Relaxed crystal structures

LaB2 (P6/mmm), relaxed in PBEsol:
{"group": "P6/mmm", "cell": {"a": 3.281, "c": 4.28}, "sites": [["La", "1a", 0, 0, 0], ["B", "2d", "1/3", "2/3", 0.5]]}

La2ScIn (P4/mmm), relaxed in r2SCAN:
{"group": "P4/mmm", "cell": {"a": 4.826, "c": 5.062}, "sites": [["La", "2e", 0, 0.5, 0.5], ["Sc", "1c", 0.5, 0.5, 0], ["In", "1a", 0, 0, 0]]}

La3Al (Pm-3m), relaxed in PBEsol:
{"group": "Pm-3m", "cell": {"a": 4.884}, "sites": [["La", "3c", 0, 0.5, 0.5], ["Al", "1a", 0, 0, 0]]}

La6MgSn (Fm-3m), relaxed in r2SCAN:
{"group": "Fm-3m", "cell": {"a": 10.184}, "sites": [["La", "24d", 0, 0.25, 0.25], ["Mg", "4a", 0, 0, 0], ["Sn", "4b", 0.5, 0.5, 0.5]]}

La6MgGe (Fm-3m), relaxed in PBEsol:
{"group": "Fm-3m", "cell": {"a": 9.813}, "sites": [["La", "24d", 0, 0.25, 0.25], ["Mg", "4a", 0, 0, 0], ["Ge", "4b", 0.5, 0.5, 0.5]]}

LiLa6Sb (Fm-3m), relaxed in PBEsol:
{"group": "Fm-3m", "cell": {"a": 9.894}, "sites": [["La", "24d", 0, 0.25, 0.25], ["Li", "4a", 0, 0, 0], ["Sb", "4b", 0.5, 0.5, 0.5]]}

La3Al (P63/mmc), relaxed in r2SCAN:
{"group": "P6_3/mmc", "cell": {"a": 7.25, "c": 5.439}, "sites": [["La", "6h", 0.1825, 0.365, 0.25], ["Al", "2d", "1/3", "2/3", 0.75]]}
